Relaxed crystal structures

DyPtP (P-6m2), relaxed in r2SCAN:
{"group": "P-6m2", "cell": {"a": 4.1, "c": 3.891}, "sites": [["Dy", "1a", 0, 0, 0], ["Pt", "1d", "1/3", "2/3", 0.5], ["P", "1f", "2/3", "1/3", 0.5]]}

RaPtP (P213), relaxed in r2SCAN:
{"group": "P2_13", "cell": {"a": 6.672}, "sites": [["Ra", "4a", 0.1174, 0.1174, 0.1174], ["Pt", "4a", 0.3996, 0.3996, 0.3996], ["P", "4a", 0.8378, 0.8378, 0.8378]]}

Ba8Pt3P3 (R3), relaxed in r2SCAN:
{"group": "R3", "cell": {"a": 13.727, "c": 8.437}, "sites": [["Ba", "3a", 0, 0, 0.14], ["Ba", "3a", 0, 0, 0.6558], ["Ba", "9b", 0.8785, 0.256, 0.6348], ["Ba", "9b", 0.3763, 0.2535, 0.1431], ["Pt", "9b", 0.8356, 0.0429, 0.4338], ["P", "9b", 0.209, 0.0423, 0.9297]]}

Ba6Sr2Pt3P3 (R3), relaxed in r2SCAN:
{"group": "R3", "cell": {"a": 13.696, "c": 8.176}, "sites": [["Sr", "3a", 0, 0, 0.135], ["Sr", "3a", 0, 0, 0.6659], ["Ba", "9b", 0.8745, 0.2557, 0.6345], ["Ba", "9b", 0.3773, 0.2536, 0.1383], ["Pt", "9b", 0.8422, 0.042, 0.4314], ["P", "9b", 0.2029, 0.0407, 0.928]]}

Ra2Ba6Pt3P3 (R3), relaxed in r2SCAN:
{"group": "R3", "cell": {"a": 13.783, "c": 8.554}, "sites": [["Ra", "3a", 0, 0, 0.142], ["Ra", "3a", 0, 0, 0.6504], ["Ba", "9b", 0.8801, 0.2543, 0.6311], ["Ba", "9b", 0.3745, 0.2522, 0.1412], ["Pt", "9b", 0.8313, 0.0421, 0.4296], ["P", "9b", 0.212, 0.0426, 0.9269]]}

RaBaPt2P2 (P21), relaxed in r2SCAN:
{"group": "P2_1", "cell": {"a": 6.625, "b": 6.621, "c": 6.63, "beta": 90.19}, "sites": [["Ra", "2a", 0.1167, 0.116, 0.8664], ["Ba", "2a", 0.3876, 0.8865, 0.3635], ["Pt", "2a", 0.4016, 0.3986, 0.1513], ["Pt", "2a", 0.1015, 0.5985, 0.6482], ["P", "2a", 0.8335, 0.8332, 0.5861], ["P", "2a", 0.6612, 0.1603, 0.087]]}

LaPtP (I41md), relaxed in r2SCAN:
{"group": "I4_1md", "cell": {"a": 4.185, "c": 14.546}, "sites": [["La", "4a", 0, 0, 0], ["Pt", "4a", 0, 0, 0.5857], ["P", "4a", 0, 0, 0.4167]]}

RaBaPt2P2 (P21), relaxed in r2SCAN:
{"group": "P2_1", "cell": {"a": 6.385, "b": 7.725, "c": 7.842, "beta": 126.85}, "sites": [["Ra", "2a", 0.3686, 0.672, 0.924], ["Ba", "2a", 0.6422, 0.6133, 0.5692], ["Pt", "2a", -0.0065, 0.2645, 0.8712], ["Pt", "2a", 0.9884, 1.016, 0.6234], ["P", "2a", 0.087, 0.3134, 0.6219], ["P", "2a", 0.8954, 0.9661, 0.8721]]}

SrPtP (P21/c), relaxed in r2SCAN:
{"group": "P2_1/c", "cell": {"a": 6.146, "b": 7.587, "c": 7.762, "beta": 129.62}, "sites": [["Sr", "4e", 0.3647, 0.0215, 0.1844], ["Pt", "4e", 0.0037, 0.6275, 0.1239], ["P", "4e", 0.1066, 0.673, 0.8813]]}

RaBaPt2P2 (P-3m1), relaxed in r2SCAN:
{"group": "P-3m1", "cell": {"a": 4.181, "c": 9.842}, "sites": [["Ra", "1a", 0, 0, 0], ["Ba", "1b", 0, 0, 0.5], ["Pt", "2d", "1/3", "2/3", 0.2535], ["P", "2d", "1/3", "2/3", 0.7428]]}
